Relaxed point defects in YCuZr2O6 (R-3m)

Each is one defect in a periodic cell, named by the atoms that it adds and removes. Nearby atoms may have rearranged, and its site needn't be the most stable one. Unless it was free, the lattice is the bulk crystal's, which may come from another functional.

One interstitial Y atom (Cu9O54Y10Zr18, charge +2, atomic moments summing to 0.6 μB), loosely relaxed in r2SCAN:
91
Lattice="-10.6953 0 0 -5.3476 9.2624 0 -1.7825 -1.0292 -11.7437" pbc="T T T"
Y -12.471 -1.021 -11.711
Y -5.347 -1.013 -11.71
Y -7.129 2.053 -11.658
O -7.13 6.098 -10.9
O -10.682 0.096 -10.775
O -3.565 0.117 -10.767
O -12.492 3.073 -10.8
O -14.291 6.208 -10.815
O -10.669 6.183 -10.799
O -7.146 -0.043 -10.723
O -9.051 3.015 -10.728
O -5.199 3.018 -10.742
O -7.125 8.133 -9.38
O -7.124 2.09 -9.304
O -8.909 5.105 -9.267
O -5.345 5.102 -9.292
O -12.48 5.21 -9.344
O -14.334 8.206 -9.164
O -10.621 8.203 -9.203
O -10.849 1.992 -8.895
O -3.41 1.992 -8.871
Zr -7.123 6.047 -8.891
Zr -12.478 3.246 -8.774
Zr -14.275 6.17 -8.755
Zr -10.719 -0.059 -8.735
Zr -3.537 -0.061 -8.729
Zr -7.133 -0.009 -8.698
Zr -8.939 3.036 -8.706
Zr -5.313 3.036 -8.716
Zr -10.684 6.166 -8.731
O -8.813 1.021 -7.704
O -5.438 0.999 -7.711
O -7.116 4.061 -7.724
O -14.223 4.231 -7.711
O -10.738 4.222 -7.708
O -12.473 7.185 -7.744
O -16.184 7.092 -7.553
O -8.754 7.114 -7.549
O -1.77 0.248 -7.344
Y -7.112 7.555 -6.072
Cu -5.413 0.949 -5.902
Cu -8.852 0.987 -5.895
Cu -7.138 4.12 -5.925
Cu -14.201 4.381 -5.898
Cu -10.74 4.385 -5.89
Cu -14.999 6.891 -5.867
Cu -9.943 6.927 -5.851
Cu -12.48 7.136 -5.914
Cu -12.473 1.11 -5.778
O -8.596 7.184 -4.373
O -5.596 7.169 -4.369
O -5.385 1.037 -4.096
O -8.898 1.079 -4.089
O -10.731 4.121 -4.086
O -7.164 4.205 -4.126
O -3.495 4.172 -4.096
O -12.534 7.276 -4.088
O -1.794 1.19 -4.011
Zr -10.699 2.089 -3.082
Zr -7.125 2.108 -3.067
Zr -12.473 5.198 -3.101
Zr -8.896 5.187 -3.092
Zr -5.368 5.165 -3.055
Zr -14.236 8.296 -3.051
Zr -10.751 8.322 -3.057
Zr -3.571 2.103 -3.043
Zr -7.139 8.249 -2.938
O -5.352 3.133 -2.668
O -10.624 6.281 -2.718
O -10.706 -0.034 -2.649
O -3.57 -0.016 -2.613
O -8.903 3.136 -2.552
O -14.347 6.249 -2.597
O -7.149 0.042 -2.514
O -12.488 3.147 -2.486
O -7.113 6.206 -2.448
O -10.685 2.004 -1.058
O -12.44 5.245 -1.077
O -7.08 2.105 -1.02
O -3.624 2.056 -1.012
O -5.335 5.064 -0.978
O -8.967 5.179 -1.037
O -14.272 8.273 -0.994
O -10.698 8.273 -1.001
O -7.134 8.282 -0.921
Y -12.456 3.103 -0.172
Y -8.935 3.097 -0.16
Y -14.244 6.17 -0.076
Y -7.144 0.025 -0.028
Y -7.156 6.142 -0.048
Y -10.691 6.23 -0.014

One interstitial Cu atom (Cu10O54Y9Zr18, charge +1), loosely relaxed in r2SCAN:
91
Lattice="-10.6953 0 0 -5.3476 9.2624 0 -1.7825 -1.0292 -11.7437" pbc="T T T"
Y -1.783 -1.029 -11.738
Y -7.127 2.06 -11.739
Y -12.477 5.146 -11.62
O -10.684 0.004 -10.807
O -7.125 -0.026 -10.806
O -3.581 0.003 -10.798
O -12.481 3.064 -10.769
O -8.93 3.109 -10.805
O -5.327 3.098 -10.8
O -14.281 6.186 -10.768
O -10.666 6.188 -10.768
O -7.138 6.157 -10.797
O -10.688 2.042 -9.252
O -7.132 2.056 -9.297
O -7.119 8.238 -9.274
O -3.571 2.053 -9.24
O -12.472 5.15 -9.249
O -8.911 5.145 -9.208
O -5.354 5.143 -9.243
O -14.269 8.245 -9.248
O -10.694 8.232 -9.222
Zr -7.133 0.004 -8.757
Zr -3.564 0.004 -8.754
Zr -8.907 3.077 -8.756
Zr -7.122 6.169 -8.752
Zr -10.691 0 -8.749
Zr -12.48 3.064 -8.729
Zr -5.35 3.083 -8.744
Zr -14.279 6.18 -8.728
Zr -10.682 6.179 -8.73
O -12.476 1.025 -7.689
O -8.889 1.04 -7.692
O -5.368 1.041 -7.702
O -14.252 4.119 -7.702
O -10.708 4.077 -7.725
O -7.12 4.085 -7.7
O -16.043 7.201 -7.689
O -12.508 7.21 -7.726
O -8.873 7.23 -7.724
Cu -8.895 1.035 -5.88
Cu -5.367 1.031 -5.892
Cu -1.783 1.027 -5.878
Cu -10.705 3.97 -5.937
Cu -14.26 4.117 -5.893
Cu -7.126 4.1 -5.891
Cu -5.35 7.2 -5.877
Cu -12.591 7.282 -5.938
Cu -8.791 7.284 -5.935
Cu -10.693 6.17 -5.022
O -8.903 1.036 -4.064
O -5.354 1.014 -4.076
O -1.794 1.034 -4.063
O -10.697 3.99 -4.139
O -7.146 4.127 -4.075
O -3.556 4.122 -4.078
O -5.355 7.197 -4.063
O -12.579 7.282 -4.139
O -8.808 7.27 -4.137
Zr -10.695 2.045 -3.03
Zr -7.13 2.062 -3.027
Zr -3.57 2.063 -3.03
Zr -12.537 5.114 -3.022
Zr -8.86 5.112 -3.024
Zr -5.347 5.145 -3.031
Zr -14.274 8.244 -3.031
Zr -7.117 8.245 -3.036
Zr -10.703 8.3 -3.023
O -10.698 6.173 -2.88
O -5.349 3.088 -2.558
O -10.694 0.002 -2.539
O -7.124 0.008 -2.498
O -3.577 0.006 -2.507
O -12.487 3.093 -2.509
O -8.905 3.092 -2.505
O -14.259 6.166 -2.516
O -7.132 6.163 -2.503
O -10.698 2.053 -0.989
O -7.118 2.069 -0.985
O -3.576 2.066 -0.991
O -5.344 5.133 -0.993
O -12.406 5.19 -1.005
O -8.989 5.189 -1.006
O -10.695 8.145 -1.005
O -14.269 8.233 -0.989
O -7.125 8.239 -0.996
Y -12.477 3.091 -0.027
Y -8.917 3.091 -0.021
Y -14.256 6.174 -0.024
Y -7.134 6.176 -0.042
Y -12.478 9.258 -0.026
Y -8.914 9.258 -0.036

One interstitial Zr atom (Cu9O54Y9Zr19, charge +4), loosely relaxed in r2SCAN:
91
Lattice="-10.6953 0 0 -5.3476 9.2624 0 -1.7825 -1.0292 -11.7437" pbc="T T T"
Y -5.347 5.144 -11.66
Y -10.719 8.228 -11.65
Y -7.137 8.231 -11.667
Y -10.698 2.072 -11.536
O -10.737 6.122 -10.862
O -3.565 0.017 -10.75
O -7.223 0.053 -10.786
O -5.384 3.019 -10.807
O -12.557 3.119 -10.772
O -8.842 3.076 -10.777
O -14.22 6.218 -10.756
O -7.166 6.172 -10.773
O -10.597 -0.05 -10.591
O -8.945 5.135 -9.261
O -5.357 5.129 -9.292
O -10.738 8.215 -9.259
O -3.602 2.02 -9.22
O -7.153 2.081 -9.173
O -10.724 2.227 -9.111
O -12.474 5.133 -9.081
O -7.199 8.199 -9.125
O -14.1 8.122 -8.859
Zr -5.373 3.069 -8.756
Zr -10.691 6.16 -8.817
Zr -3.602 -0.014 -8.716
Zr -7.113 0.09 -8.74
Zr -12.612 3.049 -8.739
Zr -8.874 3.125 -8.717
Zr -14.303 6.088 -8.735
Zr -7.152 6.138 -8.74
Zr -10.673 -0.039 -8.608
O -12.483 1.009 -7.67
O -5.354 1.018 -7.685
O -8.962 1.088 -7.67
O -14.355 4.075 -7.678
O -7.118 4.152 -7.69
O -16.092 7.145 -7.674
O -9.081 7.081 -7.446
O -10.521 4.545 -7.227
O -11.947 6.993 -7.183
Cu -11.585 3.45 -5.992
Cu -8.865 0.903 -5.888
Cu -5.517 1.007 -5.887
Cu -12.405 1.145 -5.881
Cu -14.163 3.965 -5.885
Cu -7.073 4.3 -5.887
Cu -7.862 6.896 -5.924
Cu -5.47 7.206 -5.88
Cu -12.569 8.348 -5.906
Zr -10.623 6.16 -5.794
O -10.856 4.553 -4.443
O -9.171 6.877 -4.442
O -12.002 7.09 -4.419
O -8.962 0.893 -4.101
O -5.433 1.103 -4.087
O -1.668 1.058 -4.09
O -3.574 4.009 -4.082
O -7.017 4.166 -4.086
O -5.427 7.298 -4.089
Zr -3.574 2.049 -3.082
Zr -7.143 2.079 -3.088
Zr -5.337 5.142 -3.082
Zr -10.7 1.983 -2.97
Zr -12.459 5.15 -3.05
Zr -8.905 5.15 -3.019
Zr -10.714 8.229 -3.048
Zr -14.339 8.278 -2.989
Zr -7.07 8.266 -2.978
O -3.553 -0.106 -2.859
O -9.017 3.121 -2.926
O -14.176 6.248 -2.859
O -7.156 -0.086 -2.59
O -12.383 3.114 -2.57
O -7.2 6.234 -2.567
O -5.357 3.082 -2.494
O -10.703 0.003 -2.407
O -10.67 6.174 -2.422
O -3.533 1.956 -1.078
O -7.286 2.079 -1.076
O -5.287 5.228 -1.078
O -8.886 5.004 -0.987
O -12.569 5.168 -1.009
O -14.287 8.193 -0.954
O -10.658 8.305 -1.012
O -7.169 8.289 -0.955
O -10.592 2.07 -0.932
Y -7.127 -0.007 -0.126
Y -12.481 3.082 -0.08
Y -5.365 3.088 -0.142
Y -10.706 6.167 -0.099
Y -7.145 6.17 -0.061

One interstitial Zr atom (Cu9O54Y9Zr19, charge +5, atomic moments summing to 1 μB), loosely relaxed in r2SCAN:
91
Lattice="-10.6953 0 0 -5.3476 9.2624 0 -1.7825 -1.0292 -11.7437" pbc="T T T"
Y -5.346 5.141 -11.661
Y -10.717 8.23 -11.65
Y -7.135 8.236 -11.659
Y -10.697 2.067 -11.537
O -10.74 6.119 -10.855
O -7.223 0.048 -10.792
O -5.381 3.021 -10.807
O -12.559 3.126 -10.774
O -8.846 3.081 -10.779
O -14.219 6.22 -10.753
O -7.169 6.17 -10.77
O -3.568 0.018 -10.744
O -10.596 -0.052 -10.576
O -5.358 5.127 -9.297
O -10.732 8.208 -9.251
O -3.606 2.019 -9.225
O -7.154 2.085 -9.194
O -8.953 5.138 -9.246
O -10.722 2.228 -9.109
O -12.472 5.143 -9.063
O -7.212 8.197 -9.107
Zr -7.115 0.097 -8.768
Zr -12.616 3.053 -8.756
Zr -5.376 3.069 -8.755
Zr -10.694 6.158 -8.815
O -14.097 8.121 -8.831
Zr -3.605 -0.001 -8.711
Zr -8.867 3.12 -8.72
Zr -14.31 6.086 -8.733
Zr -7.147 6.127 -8.745
Zr -10.675 -0.037 -8.595
O -12.482 1.025 -7.668
O -5.372 1.013 -7.689
O -8.951 1.094 -7.668
O -14.35 4.069 -7.683
O -7.116 4.148 -7.692
O -16.101 7.137 -7.67
O -9.086 7.052 -7.391
O -10.545 4.533 -7.207
O -11.944 7.025 -7.154
Cu -8.841 0.901 -5.888
Cu -5.549 1.006 -5.893
Cu -12.403 1.16 -5.88
Cu -11.559 3.441 -5.948
Cu -14.154 3.951 -5.89
Cu -7.066 4.3 -5.89
Cu -7.837 6.894 -5.906
Cu -5.466 7.203 -5.878
Cu -12.587 8.326 -5.874
Zr -10.6 6.16 -5.801
O -10.877 4.542 -4.469
O -9.142 6.867 -4.462
O -11.994 7.125 -4.455
O -8.964 0.887 -4.103
O -5.44 1.093 -4.094
O -1.662 1.057 -4.09
O -3.564 4.009 -4.086
O -7.022 4.174 -4.088
O -5.428 7.307 -4.089
Zr -3.575 2.048 -3.09
Zr -7.144 2.082 -3.094
Zr -12.471 5.139 -3.054
Zr -5.336 5.143 -3.091
Zr -10.701 1.978 -2.962
Zr -8.893 5.147 -3.023
Zr -10.711 8.243 -3.046
Zr -14.349 8.283 -2.98
Zr -7.064 8.268 -2.972
O -3.551 -0.106 -2.865
O -9.02 3.12 -2.935
O -14.172 6.253 -2.871
O -7.157 -0.086 -2.59
O -12.387 3.112 -2.57
O -7.196 6.233 -2.564
O -5.356 3.082 -2.505
O -10.674 6.176 -2.468
O -10.706 0.005 -2.392
O -3.537 1.954 -1.084
O -7.285 2.082 -1.082
O -5.284 5.227 -1.086
O -8.895 5.008 -0.995
O -12.566 5.17 -1.02
O -14.288 8.193 -0.95
O -10.657 8.302 -1.016
O -10.594 2.073 -0.929
O -7.169 8.288 -0.95
Y -7.134 -0.003 -0.129
Y -12.488 3.08 -0.083
Y -5.364 3.091 -0.148
Y -10.71 6.17 -0.118
Y -7.144 6.168 -0.064

One interstitial Zr atom (Cu9O54Y9Zr19, charge +3, atomic moments summing to 0.7 μB), loosely relaxed in r2SCAN:
91
Lattice="-10.6953 0 0 -5.3476 9.2624 0 -1.7825 -1.0292 -11.7437" pbc="T T T"
Y -5.36 5.126 -11.715
Y -17.795 8.233 -11.698
Y -10.709 8.211 -11.647
Y -10.703 2.085 -11.506
O -7.225 0.026 -10.774
O -3.549 0.001 -10.797
O -5.394 3.008 -10.838
O -8.839 3.061 -10.773
O -10.75 6.103 -10.836
O -14.203 6.206 -10.759
O -7.177 6.15 -10.829
O -12.536 3.152 -10.734
O -10.49 0.001 -10.601
O -5.36 5.117 -9.354
O -3.596 2.024 -9.256
O -8.948 5.116 -9.275
O -10.719 8.221 -9.297
O -7.069 8.234 -9.334
O -7.135 2.051 -9.193
O -10.718 2.257 -9.056
O -12.451 5.158 -8.926
Zr -3.522 -0.042 -8.765
Zr -5.368 3.064 -8.773
Zr -10.648 6.193 -8.772
Zr -7.152 6.175 -8.799
O -14.076 8.082 -8.781
Zr -7.078 0.058 -8.721
Zr -12.634 3.028 -8.653
Zr -8.83 3.107 -8.72
Zr -14.335 6.055 -8.744
Zr -10.656 -0.041 -8.616
O -8.811 7.247 -7.765
O -12.505 0.897 -7.719
O -5.322 1.008 -7.7
O -8.927 1.097 -7.677
O -14.431 4.064 -7.683
O -7.101 4.152 -7.72
O -16.158 7.132 -7.689
O -10.368 4.766 -7.103
O -11.796 7.177 -7.129
Cu -11.534 3.46 -6.09
Cu -8.223 7.2 -5.991
Cu -8.879 0.948 -5.892
Cu -5.468 1.012 -5.898
Cu -12.417 1.193 -5.895
Cu -14.075 3.892 -5.88
Cu -7.056 4.236 -5.908
Cu -5.576 7.187 -5.882
Cu -12.583 8.43 -5.838
Zr -10.816 6.125 -5.651
O -9.279 6.877 -4.463
O -10.926 4.503 -4.357
O -12.226 7.101 -4.307
O -8.934 0.875 -4.107
O -1.679 1.003 -4.061
O -5.432 1.074 -4.092
O -7.031 4.14 -4.097
O -5.389 7.265 -4.084
O -3.581 4.029 -4.05
Zr -3.574 2.021 -3.075
Zr -7.15 2.078 -3.093
Zr -5.364 5.121 -3.083
Zr -10.715 1.976 -2.991
Zr -12.527 5.102 -2.995
Zr -8.929 5.133 -3.021
Zr -14.296 8.236 -3.005
Zr -10.73 8.229 -3.015
Zr -7.035 8.281 -2.989
O -3.56 -0.148 -2.85
O -9.028 3.111 -2.947
O -14.234 6.205 -2.694
O -7.146 -0.065 -2.556
O -7.239 6.237 -2.623
O -12.416 3.069 -2.538
O -5.358 3.054 -2.502
O -10.656 -0.004 -2.424
O -10.69 6.175 -2.426
O -3.547 1.931 -1.07
O -7.297 2.098 -1.082
O -5.357 5.19 -1.074
O -8.891 4.995 -1
O -12.545 5.133 -0.974
O -14.258 8.197 -0.956
O -10.648 8.296 -1
O -7.147 8.28 -0.968
O -10.577 2.081 -0.941
Y -7.115 0.001 -0.128
Y -5.372 3.065 -0.139
Y -10.701 6.157 -0.095
Y -7.16 6.162 -0.052
Y -12.469 3.071 -0.035

O in place of one Y atom (Cu9O55Y8Zr18, charge -1), loosely relaxed in r2SCAN:
90
Lattice="-10.6953 0 0 -5.3476 9.2624 0 -1.7825 -1.0292 -11.7437" pbc="T T T"
O -2.49 -1.028 -11.742
Y -7.149 2.08 -11.742
Y -10.732 2.007 -11.603
Y -8.876 5.153 -11.649
O -3.368 -0.143 -10.964
O -7.196 0.007 -10.815
O -5.336 3.156 -10.807
O -14.343 6.134 -10.769
O -10.715 6.165 -10.806
O -10.708 -0.012 -10.672
O -12.525 3.104 -10.735
O -8.904 3.098 -10.725
O -7.036 5.883 -10.614
O -3.632 1.845 -9.416
O -10.661 8.289 -9.384
O -7.101 2.035 -9.266
O -10.696 2.052 -9.201
O -12.51 5.162 -9.199
O -8.964 5.152 -9.165
O -14.221 8.193 -9.238
O -7.166 8.128 -9.006
O -5.258 5.061 -8.936
Zr -7.122 -0.004 -8.756
Zr -5.295 2.989 -8.773
Zr -10.711 -0.052 -8.73
Zr -3.522 -0.104 -8.676
Zr -12.49 3.046 -8.709
Zr -8.915 3.069 -8.689
Zr -7.087 6.07 -8.688
Zr -14.253 6.193 -8.727
Zr -10.717 6.185 -8.733
O -8.88 1.008 -7.709
O -5.337 0.968 -7.663
O -12.532 1.058 -7.717
O -14.174 3.79 -7.655
O -7.206 4.02 -7.66
O -10.75 4.094 -7.691
O -15.934 7.225 -7.65
O -12.39 7.26 -7.683
O -9.133 7.218 -7.63
Cu -8.831 0.996 -5.901
Cu -5.279 0.951 -5.854
Cu -1.967 1.042 -5.919
Cu -3.558 3.941 -5.857
Cu -10.764 4.172 -5.886
Cu -7.126 4.232 -5.872
Cu -16.03 7.2 -5.858
Cu -12.374 7.263 -5.865
Cu -9.058 7.254 -5.84
O -8.803 1.01 -4.102
O -2.014 1.007 -4.127
O -3.631 4.138 -4.061
O -10.764 4.218 -4.081
O -7.054 4.438 -4.083
O -12.433 7.228 -4.052
O -5.421 7.179 -4.054
O -5.27 0.974 -4.039
O -8.913 7.261 -4.045
Zr -10.652 2.168 -3.055
Zr -12.483 5.165 -3.056
Zr -7.092 8.335 -3.068
Zr -7.12 2.038 -3.01
Zr -3.593 2.05 -3.008
Zr -8.863 5.245 -2.961
Zr -5.367 5.191 -3.039
Zr -10.689 8.236 -2.975
Zr -14.277 8.289 -3.016
O -8.824 3.168 -2.801
O -10.733 0.106 -2.744
O -12.528 3.08 -2.594
O -14.264 6.187 -2.562
O -7.099 0.037 -2.501
O -5.382 3.077 -2.539
O -10.676 6.195 -2.464
O -3.527 -0.052 -2.356
O -7.188 6.39 -2.328
O -10.606 2.351 -1.13
O -14.277 8.243 -1.074
O -7.212 2.094 -0.969
O -12.479 5.131 -1.021
O -5.391 5.135 -1.009
O -3.58 2.071 -0.936
O -8.898 5.082 -0.932
O -10.76 8.231 -0.922
O -6.934 8.379 -0.779
Y -12.441 3.084 -0.093
Y -14.293 6.228 -0.148
Y -3.668 0.002 0.001
Y -10.72 6.155 -0.007
Y -12.629 9.258 0

O in place of one Y atom (Cu9O55Y8Zr18, charge -3), loosely relaxed in r2SCAN:
90
Lattice="-10.6953 0 0 -5.3476 9.2624 0 -1.7825 -1.0292 -11.7437" pbc="T T T"
Y -12.515 5.128 -11.716
Y -10.741 2.027 -11.553
Y -8.833 5.195 -11.599
O -3.204 -0.364 -11.356
O -7.149 -0.045 -10.891
O -5.293 3.061 -10.775
O -14.38 6.101 -10.769
O -10.671 6.179 -10.844
O -10.708 -0.001 -10.678
O -12.64 3.047 -10.694
O -8.915 3.109 -10.747
O -6.945 5.931 -10.603
O -3.408 0.629 -10.28
O -12.411 5.203 -9.399
O -10.597 8.278 -9.383
O -7.192 1.982 -9.333
O -14.22 8.196 -9.257
O -10.734 2.108 -9.229
O -8.921 5.207 -9.211
O -7.23 8.148 -8.932
Zr -7.117 -0.068 -8.847
Zr -5.487 2.983 -8.781
O -5.219 5.004 -8.828
Zr -10.685 6.239 -8.794
Zr -10.739 -0.047 -8.738
Zr -8.969 3.072 -8.723
Zr -7.049 6.119 -8.688
Zr -14.192 6.167 -8.704
Zr -12.488 3.166 -8.645
O -3.646 2.239 -8.511
Zr -3.554 0.002 -8.382
O -7.261 4.001 -7.756
O -12.346 1.042 -7.652
O -8.941 1.03 -7.736
O -10.686 4.152 -7.706
O -15.936 7.232 -7.677
O -12.373 7.244 -7.723
O -5.568 0.878 -7.647
O -9.154 7.233 -7.562
O -13.641 4.544 -7.449
Cu -6.909 3.877 -6.012
Cu -5.475 0.918 -5.851
Cu -8.886 0.966 -5.933
Cu -1.796 0.986 -5.876
Cu -10.786 4.243 -5.907
Cu -15.955 7.224 -5.875
Cu -12.387 7.218 -5.89
Cu -9.195 7.238 -5.787
Cu -13.994 4.289 -5.745
O -6.508 3.754 -4.31
O -8.847 0.935 -4.132
O -5.329 1.005 -4.056
O -1.931 0.966 -4.107
O -10.829 4.266 -4.109
O -12.478 7.2 -4.072
O -5.296 7.182 -4.077
O -3.603 4.031 -4.004
O -9.09 7.245 -4.005
Zr -10.624 2.059 -3.152
Zr -7.078 2.065 -3.066
O -8.785 3.212 -3.088
Zr -12.526 5.129 -3.053
Zr -5.357 5.055 -3.094
Zr -7.129 8.183 -3.084
Zr -3.581 2.004 -3.004
Zr -9.065 5.221 -2.979
O -7.194 5.98 -2.964
Zr -14.313 8.253 -3.012
Zr -10.75 8.252 -2.95
O -10.747 0.054 -2.69
O -12.48 3.013 -2.614
O -14.282 6.121 -2.56
O -7.131 0.035 -2.505
O -3.604 -0.008 -2.462
O -5.317 3.006 -2.354
O -10.781 6.191 -2.423
O -10.442 2.406 -1.263
O -7.227 7.936 -1.185
O -14.251 8.179 -1.063
O -7.283 2.124 -0.994
O -12.497 5.078 -1.022
O -8.9 5.103 -0.964
O -5.446 5.163 -1.03
O -3.535 2.052 -0.948
O -10.756 8.215 -0.92
Y -12.356 2.986 -0.269
Y -14.286 6.173 -0.179
Y -8.844 9.218 -0.086
Y -5.365 3.064 -0.043
Y -12.629 9.251 -0.019

O in place of one Y atom (Cu9O55Y8Zr18, charge -2, atomic moments summing to 0.9 μB), loosely relaxed in r2SCAN:
90
Lattice="-10.6953 0 0 -5.3476 9.2624 0 -1.7825 -1.0292 -11.7437" pbc="T T T"
Y -5.324 -1 -11.705
Y -7.129 2.045 -11.741
Y -12.475 5.137 -11.726
Y -10.735 1.986 -11.637
Y -8.879 5.092 -11.636
O -7.133 -0.009 -10.79
O -5.33 3.084 -10.787
O -14.285 6.176 -10.778
O -10.647 6.196 -10.816
O -10.657 -0.005 -10.679
O -12.536 3.063 -10.747
O -8.894 3.051 -10.743
O -7.137 6.084 -10.686
O -3.712 0.136 -10.63
O -12.458 5.158 -9.291
O -7.118 2.044 -9.232
O -10.705 2.094 -9.214
O -8.96 5.102 -9.208
O -5.321 5.115 -9.184
O -14.218 8.217 -9.191
O -10.742 8.2 -9.212
O -3.59 2.103 -9.082
O -7.174 8.228 -9.019
Zr -10.721 -0.025 -8.739
Zr -7.131 -0.015 -8.735
Zr -3.574 -0.001 -8.679
Zr -12.491 3.101 -8.7
Zr -8.918 3.062 -8.7
Zr -5.356 3.086 -8.748
Zr -14.251 6.169 -8.726
Zr -10.704 6.168 -8.729
Zr -7.137 6.177 -8.745
O -8.916 1.042 -7.68
O -12.455 1.096 -7.677
O -7.155 4.091 -7.675
O -9.014 7.144 -7.669
O -15.981 7.17 -7.7
O -5.397 0.988 -7.644
O -10.733 4.124 -7.645
O -14.187 4.19 -7.643
O -12.468 7.148 -7.639
Cu -8.838 1.037 -5.878
Cu -1.853 1.086 -5.89
Cu -7.112 4.165 -5.874
Cu -5.345 7.116 -5.905
Cu -8.985 7.175 -5.878
Cu -5.328 0.981 -5.844
Cu -14.232 4.139 -5.844
Cu -10.74 4.159 -5.845
Cu -12.434 7.171 -5.834
O -8.765 1.032 -4.084
O -1.931 1.049 -4.104
O -7.065 4.218 -4.073
O -5.423 7.082 -4.11
O -8.912 7.223 -4.083
O -5.265 0.995 -4.036
O -3.588 4.092 -4.042
O -10.744 4.167 -4.042
O -12.434 7.207 -4.022
Zr -7.105 8.239 -3.186
Zr -3.569 2.042 -3.004
Zr -10.674 2.097 -3.023
Zr -7.116 2.058 -3.011
Zr -12.488 5.154 -2.997
Zr -8.894 5.165 -2.96
Zr -5.367 5.15 -3.004
Zr -14.235 8.256 -2.996
Zr -10.661 8.238 -2.948
O -10.704 0.015 -2.849
O -8.857 3.124 -2.676
O -14.28 6.162 -2.559
O -7.068 0.022 -2.499
O -12.505 3.082 -2.522
O -5.359 3.079 -2.508
O -10.664 6.184 -2.469
O -3.488 -0.06 -2.421
O -7.17 6.236 -2.45
O -10.616 2.23 -1.092
O -14.224 8.219 -1.06
O -7.178 2.078 -0.967
O -3.596 2.055 -0.972
O -5.361 5.133 -0.962
O -12.489 5.161 -0.975
O -6.896 8.128 -1.033
O -8.904 5.083 -0.924
O -10.693 8.24 -0.92
O -1.127 0.15 -0.661
Y -12.449 3.04 -0.076
Y -7.218 0.002 -0.001
Y -3.613 6.244 -0.007

O in place of one Cu atom (Cu8O55Y9Zr18, charge +1), loosely relaxed in r2SCAN:
90
Lattice="-10.6953 0 0 -5.3476 9.2624 0 -1.7825 -1.0292 -11.7437" pbc="T T T"
Y -12.47 -0.981 -11.707
Y -8.915 -0.981 -11.729
Y -10.691 2.126 -11.7
Y -16.048 5.183 -11.703
Y -12.451 5.192 -11.69
Y -8.935 5.185 -11.665
Y -10.704 8.242 -11.551
O -5.366 3.067 -10.851
O -10.666 0.052 -10.769
O -12.504 3.125 -10.782
O -8.862 3.091 -10.778
O -14.244 6.236 -10.773
O -3.555 0.036 -10.729
O -7.167 0.085 -10.747
O -10.688 6.198 -10.693
O -7.155 6.236 -10.745
O -5.335 5.147 -9.278
O -10.696 2.125 -9.236
O -3.574 2.11 -9.225
O -8.916 5.119 -9.229
O -12.486 5.17 -9.209
O -14.258 8.271 -9.176
O -10.749 8.303 -9.216
O -7.074 8.315 -9.219
O -7.111 2.113 -9.149
Zr -5.324 3.121 -8.759
Zr -3.555 -0.012 -8.672
Zr -10.681 0.055 -8.72
Zr -7.145 0.055 -8.688
Zr -12.505 3.129 -8.737
Zr -8.899 3.112 -8.731
Zr -14.263 6.199 -8.725
Zr -7.176 6.253 -8.697
Zr -10.644 6.239 -8.647
O -8.906 7.247 -7.837
O -12.473 1.09 -7.65
O -14.276 4.157 -7.659
O -16.054 7.19 -7.665
O -8.934 1.085 -7.641
O -5.317 1.056 -7.637
O -10.703 4.16 -7.632
O -7.103 4.205 -7.645
O -12.462 7.224 -7.643
Cu -14.255 4.118 -5.86
Cu -15.968 7.264 -5.863
Cu -8.926 1.027 -5.831
Cu -5.426 1.135 -5.842
Cu -12.381 1.166 -5.85
Cu -10.724 4.166 -5.832
Cu -7.121 4.208 -5.846
Cu -12.55 7.272 -5.845
O -8.929 4.972 -5.535
O -8.949 6.265 -4.947
O -6.927 4.034 -4.056
O -3.553 4.083 -4.053
O -5.277 7.33 -4.051
O -8.908 1.021 -4.02
O -5.465 1.13 -4.027
O -1.673 1.142 -4.033
O -10.914 4.046 -4.039
O -12.541 7.312 -4.033
Zr -3.563 2.039 -3.067
Zr -8.92 5.133 -3.079
O -8.913 8.969 -3.118
Zr -10.72 2.113 -2.969
Zr -7.125 2.106 -2.998
Zr -12.496 5.158 -2.988
Zr -5.341 5.164 -3.01
Zr -14.264 8.267 -2.976
Zr -10.845 8.311 -2.996
Zr -6.985 8.313 -2.995
O -7.211 6.263 -2.761
O -10.621 6.26 -2.703
O -8.924 3.148 -2.608
O -14.266 6.173 -2.518
O -10.669 0.065 -2.41
O -7.16 0.054 -2.41
O -12.548 3.12 -2.394
O -5.275 3.13 -2.421
O -3.568 1.82 -1.081
O -7.167 2.129 -0.977
O -12.417 5.238 -0.974
O -8.899 5.209 -0.981
O -5.428 5.253 -0.997
O -10.625 8.299 -0.981
O -7.195 8.285 -0.982
O -10.666 2.125 -0.939
O -14.268 8.234 -0.932
Y -5.347 3.106 -0.076
Y -12.478 3.102 -0.016
